Relaxed structures from a DFT study of P on Ga's site at the As core of the 90° Shockley partial in GaAs (F-43m)

They can include metastable forms and reference structures, such as a clean host or a free molecule. Learned potentials proposed many of the starting structures, and made any amorphous part.

The defect in the dipole's cell (As288Ga287P, charge -2), relaxed in r2SCAN:
576
Lattice="19.6274 -19.6999 0.0151 21.968 19.6999 -0.0305 0 0 16.0337" pbc="T T T"
Ga 22.734 -15.998 0.04
As 15.679 -13.536 0.035
As 22.63 -13.541 0.023
Ga 18 -12.715 0.033
Ga 24.91 -12.681 0.005
As 10.986 -10.277 0.041
As 17.968 -10.253 0.021
Ga 13.312 -9.425 0.014
Ga 20.287 -9.436 0.011
As 20.318 -6.976 0.003
Ga 8.597 -6.122 0.031
Ga 15.698 -6.142 0.006
As 36.199 -3.751 0.01
As 8.506 -3.665 0.035
As 38.173 -0.432 0.05
As 35.452 2.786 0.01
As 7.639 2.877 -0.004
Ga 30.602 3.594 0.016
Ga 37.744 3.704 0.025
Ga 16.645 3.761 -0.012
As 30.61 6.086 0.01
As 16.713 6.196 -0.011
As 23.584 6.163 -0.015
Ga 32.955 6.92 0.026
Ga 19.005 7.005 -0.013
Ga 25.918 6.97 -0.013
As 25.949 9.433 -0.003
As 19.02 9.452 -0.005
Ga 14.431 10.219 -0.002
Ga 21.319 10.271 -0.003
Ga 28.276 10.255 0.008
As 14.4 12.651 0.024
As 21.278 12.724 0.01
As 28.248 12.72 0.005
Ga 16.673 13.511 -0.006
Ga 23.582 13.542 0.009
As 23.475 15.997 0.022
Ga 18.829 16.812 0.019
As 20.447 -16.826 0.056
Ga 31.836 -3.046 0.108
Ga 3.813 -2.871 0.051
As 3.477 -0.418 0.137
Ga 35.814 0.305 0.051
Ga 1.143 0.416 0.114
Ga 7.918 0.396 0.076
Ga 13.889 0.622 0.269
As 32.369 -0.672 0.506
Ga 11.649 0.612 1.31
As 12.24 -3.572 1.862
As 28.71 -0.481 1.86
As 34.411 -0.469 1.899
Ga 24.322 0.422 1.903
As 10.977 2.933 1.899
Ga 8.709 7.012 1.942
As 19.175 -13.533 2.036
As 26.052 -13.507 1.994
Ga 14.465 -12.765 2.039
Ga 21.48 -12.716 2.024
As 14.462 -10.276 2.027
As 21.438 -10.261 2.012
As 28.306 -10.259 1.977
Ga 30.616 -9.505 1.98
Ga 9.822 -9.401 2.04
Ga 16.796 -9.441 2.026
Ga 23.74 -9.434 2.003
As 30.6 -7.083 1.975
As 16.834 -6.97 2.024
As 23.761 -6.984 1.993
As 9.83 -6.906 2.03
Ga 19.17 -6.154 2.009
Ga 26.066 -6.176 1.978
Ga 12.177 -6.055 1.955
As 19.296 -3.692 2.007
As 26.148 -3.723 1.963
Ga 21.633 -2.857 1.981
Ga 28.454 -2.937 1.954
Ga 14.681 -2.809 1.981
Ga 35.03 -2.849 1.966
As 21.962 -0.408 1.966
Ga 17.498 0.417 2.022
Ga 39.242 0.465 2.028
As 4.252 2.869 2.028
As 17.719 2.876 1.993
As 24.638 2.87 1.962
Ga 34.131 3.446 1.986
Ga 20.022 3.708 1.99
Ga 27.018 3.654 1.962
Ga 6.503 3.753 1.975
Ga 13.219 3.825 1.964
As 34.115 5.998 2.033
As 27.093 6.129 1.982
As 13.276 6.243 1.99
As 20.128 6.165 1.993
Ga 29.442 6.937 2.016
Ga 15.578 6.996 1.994
Ga 22.44 6.989 1.993
As 15.581 9.429 2.002
As 22.472 9.447 2.002
As 29.465 9.426 2.009
Ga 17.866 10.263 2
Ga 24.79 10.267 2.003
As 17.819 12.71 2.005
As 24.763 12.728 2.012
Ga 20.105 13.539 2.014
Ga 27.082 13.563 2.017
As 19.989 15.996 2.027
Ga 22.273 16.82 2.024
As 16.988 -16.79 2.057
Ga 19.3 -15.986 2.056
Ga 32.887 -6.294 2.065
As 32.845 -3.878 2.135
As 5.032 -3.676 2.055
Ga 7.352 -2.797 2.085
As 15.21 -0.398 2.058
Ga 4.676 0.422 2.109
As 31.678 2.725 2.069
As 21.938 19.279 2.064
As 7.055 -0.342 2.228
Ga 30.99 0.33 2.226
As 11.759 -0.362 3.639
As 29.45 -3.921 3.944
Ga 11.193 -2.751 3.923
As 25.333 -0.426 3.945
Ga 27.644 0.379 3.866
Ga 9.867 3.802 3.93
As 9.853 6.233 3.938
Ga 22.741 -15.998 4.047
As 15.683 -13.535 4.045
As 22.624 -13.546 4.029
Ga 18.008 -12.719 4.04
Ga 24.914 -12.723 4.013
As 10.985 -10.28 4.037
As 17.97 -10.26 4.027
As 24.865 -10.277 4.005
Ga 27.16 -9.478 3.986
Ga 13.304 -9.397 4.021
Ga 20.288 -9.441 4.016
As 20.32 -6.984 4.007
As 27.152 -7.047 3.983
As 13.322 -6.905 3.994
Ga 29.462 -6.331 3.976
Ga 22.632 -6.154 3.994
Ga 15.677 -6.112 4.026
Ga 8.677 -6.01 4.042
As 22.744 -3.699 3.982
As 36.169 -3.706 3.981
As 15.774 -3.644 4.031
As 8.705 -3.501 4.049
Ga 3.787 -2.88 4.046
Ga 25.058 -2.878 3.963
Ga 18.155 -2.847 4.01
Ga 14.057 0.399 4.045
Ga 20.866 0.423 4.005
As 28.147 2.812 3.989
As 35.466 2.776 4.049
As 14.29 2.874 3.953
As 21.156 2.875 3.988
As 7.585 2.996 4.004
Ga 16.584 3.693 3.992
Ga 23.493 3.7 3.977
Ga 37.786 3.712 4.043
As 16.683 6.149 3.998
As 30.596 6.095 4.042
As 23.6 6.163 3.989
Ga 32.949 6.919 4.015
Ga 12.143 7.023 3.991
Ga 18.98 6.98 3.997
Ga 25.935 6.979 3.988
As 12.132 9.447 3.989
As 19.004 9.435 4.004
As 25.974 9.451 4
Ga 14.44 10.21 4.013
Ga 21.306 10.261 4.006
Ga 28.306 10.292 4.01
As 14.414 12.634 4.038
As 21.265 12.716 4.016
As 28.31 12.778 4.012
Ga 16.666 13.537 4.002
Ga 23.57 13.531 4.013
As 23.458 15.985 4.02
Ga 18.805 16.794 4.039
As 20.451 -16.822 4.062
Ga 31.677 -3.059 4.127
As 3.452 -0.423 4.051
As 18.517 -0.403 4.065
As 38.165 -0.391 4.085
Ga 1.13 0.422 4.06
Ga 30.567 3.61 4.063
Ga 8.087 0.608 4.309
As 31.151 -0.649 4.507
P 36.371 0.856 5.075
Ga 10.323 0.602 5.34
As 28.888 -0.639 5.694
Ga 28.414 -3.035 5.93
As 10.951 2.927 5.912
As 19.174 -13.532 6.049
As 26.05 -13.506 6.03
Ga 21.477 -12.719 6.036
As 21.432 -10.264 6.023
As 28.31 -10.261 5.989
As 14.485 -10.239 6.024
Ga 30.613 -9.475 6.007
Ga 9.823 -9.409 6.042
Ga 16.814 -9.427 6.03
Ga 23.732 -9.442 6.007
As 30.6 -7.052 6.005
As 16.85 -6.966 6.016
As 23.747 -6.993 6
As 9.83 -6.913 6.042
Ga 32.896 -6.263 6.046
Ga 19.182 -6.152 6.012
Ga 26.053 -6.202 5.987
Ga 12.174 -6.057 6.019
As 26.11 -3.756 5.971
As 5.005 -3.704 6.038
As 19.308 -3.697 6.001
As 12.228 -3.568 6.014
Ga 21.644 -2.864 5.993
Ga 35.078 -2.911 6.011
Ga 7.31 -2.816 6.032
As 21.976 -0.416 6
Ga 24.297 0.43 5.973
As 4.243 2.874 6.04
As 17.698 2.87 6.001
As 24.624 2.877 5.987
Ga 13.24 3.722 5.967
Ga 20.016 3.694 5.99
Ga 26.989 3.685 5.975
Ga 6.506 3.754 6.033
As 27.084 6.15 5.999
As 34.164 6.136 6.026
As 13.263 6.171 5.981
As 20.124 6.156 5.997
Ga 8.714 7.003 5.958
Ga 15.559 6.976 6.003
Ga 22.439 6.978 5.994
Ga 29.431 6.959 6.034
As 15.573 9.418 6.018
As 22.469 9.437 6.004
As 29.461 9.44 6.022
Ga 17.858 10.268 6.003
Ga 24.787 10.253 6.005
As 17.812 12.722 6.011
As 24.753 12.712 6.012
Ga 20.104 13.546 6.018
Ga 27.069 13.541 6.01
As 19.998 16.004 6.037
Ga 22.293 16.819 6.03
As 17.003 -16.819 6.08
Ga 19.294 -15.986 6.07
Ga 14.512 -12.709 6.053
As 32.852 -3.838 6.087
Ga 14.638 -2.779 6.058
As 6.764 -0.405 6.11
As 34.716 -0.43 6.062
Ga 4.485 0.411 6.085
Ga 17.323 0.424 6.064
Ga 39.337 0.425 6.098
As 31.893 2.88 6.071
Ga 34.262 3.665 6.085
As 22.043 19.278 6.062
As 14.93 -0.328 6.196
Ga 32.314 0.479 6.28
As 10.206 -0.389 7.647
Ga 27.911 0.389 7.834
Ga 10.816 -2.777 7.924
As 25.499 -0.425 7.906
As 28.196 2.839 7.949
Ga 9.88 3.775 7.93
As 22.628 -13.544 8.04
Ga 24.906 -12.688 8.023
As 17.967 -10.254 8.039
As 24.868 -10.249 8.013
Ga 27.169 -9.457 7.993
Ga 13.315 -9.421 8.032
Ga 20.286 -9.437 8.029
As 20.318 -6.977 8.021
As 27.168 -7.022 7.994
As 13.353 -6.946 8.002
Ga 22.635 -6.153 8.009
Ga 29.466 -6.247 8.003
Ga 8.597 -6.122 8.047
Ga 15.7 -6.14 8.023
As 29.481 -3.823 7.968
As 15.827 -3.683 8.013
As 22.756 -3.693 7.999
As 36.189 -3.711 8.047
Ga 18.185 -2.866 8.011
Ga 25.079 -2.865 7.98
As 18.53 -0.421 8.008
Ga 20.852 0.425 7.987
As 7.638 2.878 8.014
As 21.144 2.876 7.998
As 14.365 3.005 8.003
Ga 23.48 3.705 7.991
Ga 37.746 3.678 8.05
Ga 16.645 3.761 8.006
As 30.608 6.1 8.035
As 9.847 6.208 7.958
As 16.713 6.196 8.008
As 23.586 6.162 8.003
Ga 32.953 6.935 8.041
Ga 12.144 6.991 7.981
Ga 19.004 7.01 8
Ga 25.921 6.969 8.007
As 12.136 9.42 7.985
As 25.95 9.432 8.015
As 19.018 9.459 8.005
Ga 14.428 10.234 8.019
Ga 21.319 10.274 8.008
Ga 28.277 10.253 8.029
As 14.393 12.671 8.049
As 21.278 12.726 8.018
As 28.248 12.719 8.023
Ga 16.661 13.541 8.016
Ga 23.584 13.54 8.021
As 23.48 15.991 8.029
Ga 18.829 16.837 8.043
As 20.452 -16.828 8.074
Ga 22.735 -16 8.059
As 15.68 -13.551 8.058
Ga 17.997 -12.718 8.054
As 10.986 -10.267 8.052
As 8.506 -3.665 8.051
Ga 31.741 -2.995 8.08
Ga 3.817 -2.872 8.059
As 3.494 -0.418 8.138
As 38.149 -0.415 8.066
Ga 1.168 0.417 8.113
Ga 7.918 0.396 8.092
As 35.442 2.782 8.071
Ga 30.603 3.611 8.067
Ga 35.734 0.282 8.212
As 32.241 -0.681 8.345
Ga 13.888 0.624 8.285
Ga 11.647 0.613 9.325
As 12.239 -3.57 9.878
As 28.763 -0.487 9.913
Ga 24.333 0.42 9.924
As 10.977 2.935 9.916
As 26.053 -13.507 10.011
Ga 21.476 -12.72 10.041
As 14.468 -10.267 10.043
As 21.437 -10.263 10.03
As 28.309 -10.257 9.994
Ga 30.62 -9.496 10.001
Ga 16.8 -9.434 10.044
Ga 23.737 -9.436 10.021
As 30.607 -7.075 9.993
As 16.837 -6.965 10.042
As 23.759 -6.985 10.012
As 9.829 -6.904 10.047
Ga 19.173 -6.151 10.027
Ga 26.064 -6.178 9.997
Ga 12.177 -6.053 9.972
As 19.3 -3.69 10.026
As 26.151 -3.725 9.988
Ga 21.638 -2.855 10.001
Ga 28.458 -2.938 9.973
Ga 14.681 -2.808 9.997
As 21.969 -0.407 9.985
Ga 17.496 0.417 10.037
As 4.252 2.869 10.047
As 17.718 2.875 10.009
As 24.643 2.869 9.982
Ga 20.021 3.709 10.005
Ga 27.025 3.653 9.984
Ga 6.502 3.753 9.994
Ga 13.218 3.827 9.981
As 27.096 6.129 10.003
As 34.112 6.052 10.042
As 13.275 6.245 10.007
As 20.127 6.167 10.006
Ga 29.447 6.934 10.048
Ga 8.71 7.014 9.96
Ga 15.577 7.001 10.011
Ga 22.439 6.992 10.007
As 15.58 9.435 10.018
As 29.466 9.425 10.033
As 22.471 9.45 10.015
Ga 17.866 10.268 10.011
Ga 24.789 10.27 10.02
As 17.822 12.714 10.014
As 24.761 12.73 10.029
Ga 20.11 13.538 10.023
Ga 27.08 13.564 10.033
As 20.004 15.985 10.031
Ga 22.283 16.817 10.03
As 21.988 19.273 10.047
As 16.987 -16.827 10.079
Ga 19.284 -15.995 10.071
As 19.174 -13.538 10.053
Ga 14.473 -12.755 10.06
Ga 9.821 -9.399 10.058
Ga 32.879 -6.225 10.079
As 32.844 -3.802 10.111
As 5.029 -3.675 10.071
Ga 7.349 -2.798 10.101
Ga 35.08 -2.829 10.072
As 15.208 -0.398 10.074
Ga 4.673 0.421 10.126
Ga 39.294 0.413 10.052
As 31.736 2.731 10.087
Ga 34.19 3.534 10.066
As 34.612 -0.455 10.217
As 7.053 -0.342 10.244
Ga 31.085 0.318 10.207
As 11.754 -0.361 11.655
Ga 11.19 -2.751 11.94
Ga 27.655 0.381 11.882
Ga 9.867 3.802 11.948
As 22.622 -13.548 12.046
Ga 24.912 -12.724 12.03
As 17.975 -10.256 12.043
As 24.866 -10.277 12.022
Ga 27.161 -9.476 12.002
Ga 13.304 -9.393 12.037
Ga 20.29 -9.439 12.034
As 20.322 -6.982 12.026
As 27.155 -7.045 12
As 13.322 -6.902 12.011
Ga 29.465 -6.324 11.992
Ga 22.634 -6.153 12.014
Ga 15.676 -6.109 12.043
As 29.467 -3.916 11.961
As 22.749 -3.698 12.003
As 36.23 -3.745 12.033
As 15.773 -3.642 12.047
Ga 25.064 -2.878 11.987
Ga 18.154 -2.846 12.026
As 25.344 -0.427 11.967
Ga 20.861 0.426 12.017
Ga 35.971 0.376 11.994
As 28.16 2.81 12.006
As 14.289 2.873 11.968
As 21.154 2.878 12.003
As 7.585 2.995 12.022
Ga 16.583 3.693 12.007
Ga 23.491 3.703 11.99
Ga 37.76 3.703 12.044
As 16.683 6.148 12.012
As 9.853 6.233 11.956
As 23.599 6.167 12.004
Ga 32.947 6.932 12.039
Ga 12.143 7.025 12.009
Ga 18.981 6.98 12.01
Ga 25.934 6.982 12.004
As 12.133 9.449 12.007
As 19.005 9.433 12.014
As 25.972 9.454 12.018
Ga 14.437 10.226 12.024
Ga 21.306 10.261 12.02
Ga 28.305 10.295 12.029
As 14.415 12.652 12.039
As 21.266 12.714 12.029
As 28.307 12.78 12.03
Ga 16.684 13.519 12.028
Ga 23.568 13.535 12.03
As 23.455 15.988 12.039
Ga 18.861 16.816 12.046
As 20.442 -16.828 12.078
Ga 22.733 -16.001 12.066
As 15.693 -13.537 12.06
Ga 18.007 -12.715 12.054
As 10.983 -10.27 12.057
Ga 8.675 -6.01 12.06
As 8.701 -3.501 12.068
Ga 31.695 -3.044 12.136
Ga 3.784 -2.879 12.064
As 3.451 -0.423 12.071
As 18.514 -0.402 12.08
As 38.287 -0.428 12.096
Ga 1.127 0.414 12.075
Ga 14.054 0.399 12.061
As 35.466 2.826 12.067
Ga 30.599 3.565 12.086
As 30.607 6.069 12.067
Ga 8.079 0.606 12.33
As 31.229 -0.637 12.577
Ga 10.318 0.6 13.359
As 28.92 -0.617 13.711
Ga 28.438 -3.009 13.939
As 10.951 2.924 13.928
As 26.049 -13.506 14.047
As 21.433 -10.266 14.04
As 28.311 -10.26 14.006
As 14.484 -10.237 14.039
Ga 30.612 -9.474 14.025
Ga 16.814 -9.426 14.044
Ga 23.734 -9.441 14.024
As 16.849 -6.965 14.033
As 23.754 -6.991 14.018
As 30.604 -7.049 14.02
Ga 19.181 -6.152 14.028
Ga 26.061 -6.195 14.005
Ga 12.173 -6.057 14.036
As 19.306 -3.696 14.018
As 26.133 -3.749 13.991
As 12.227 -3.568 14.031
Ga 21.64 -2.863 14.008
Ga 35.09 -2.91 14.025
As 34.884 -0.452 13.992
As 21.966 -0.415 14.012
Ga 24.282 0.435 13.977
As 17.697 2.871 14.017
As 24.621 2.881 13.999
Ga 13.239 3.719 13.983
Ga 20.015 3.696 14.005
Ga 26.987 3.689 13.98
Ga 6.504 3.753 14.05
As 34.16 6.141 14.047
As 13.263 6.168 13.997
As 20.123 6.157 14.013
As 27.084 6.153 14.014
Ga 8.713 7.004 13.976
Ga 15.558 6.975 14.016
Ga 22.437 6.981 14.01
Ga 29.436 6.953 14.043
As 15.573 9.416 14.026
As 22.467 9.44 14.022
As 29.461 9.436 14.038
Ga 17.864 10.249 14.022
Ga 24.784 10.256 14.023
As 17.827 12.693 14.03
As 24.749 12.716 14.031
Ga 20.112 13.535 14.04
Ga 27.065 13.544 14.029
As 16.976 -16.822 14.092
Ga 19.278 -15.996 14.083
As 19.17 -13.539 14.064
Ga 14.509 -12.708 14.056
Ga 21.474 -12.723 14.053
Ga 9.823 -9.41 14.063
As 9.829 -6.913 14.062
Ga 32.902 -6.27 14.058
As 32.872 -3.848 14.096
As 4.999 -3.702 14.059
Ga 7.306 -2.815 14.052
Ga 14.636 -2.779 14.075
As 6.755 -0.404 14.134
Ga 4.472 0.409 14.111
Ga 17.321 0.425 14.079
Ga 39.333 0.426 14.103
As 31.929 2.795 14.102
As 4.241 2.873 14.058
Ga 34.26 3.674 14.056
As 20.009 15.985 14.055
Ga 22.29 16.823 14.054
As 22.038 19.286 14.091
As 14.928 -0.329 14.212
Ga 32.603 0.396 14.297
As 10.206 -0.39 15.665
Ga 27.871 0.4 15.818
Ga 10.816 -2.778 15.941
As 25.473 -0.422 15.911
Ga 9.88 3.773 15.946
As 24.876 -10.24 16.03
Ga 27.18 -9.441 16.009
As 27.191 -6.999 16.01
As 13.351 -6.949 16.019
Ga 22.636 -6.153 16.023
Ga 29.494 -6.212 16.016
As 29.531 -3.768 15.987
As 15.825 -3.685 16.029
As 22.754 -3.693 16.013
Ga 18.182 -2.866 16.027
Ga 25.076 -2.864 15.988
As 18.527 -0.421 16.024
Ga 20.847 0.427 16.001
As 28.186 2.841 15.957
As 21.141 2.877 16.014
As 14.365 3.003 16.02
Ga 23.477 3.707 16.004
As 9.846 6.206 15.975
Ga 12.143 6.987 15.998
As 12.135 9.415 16
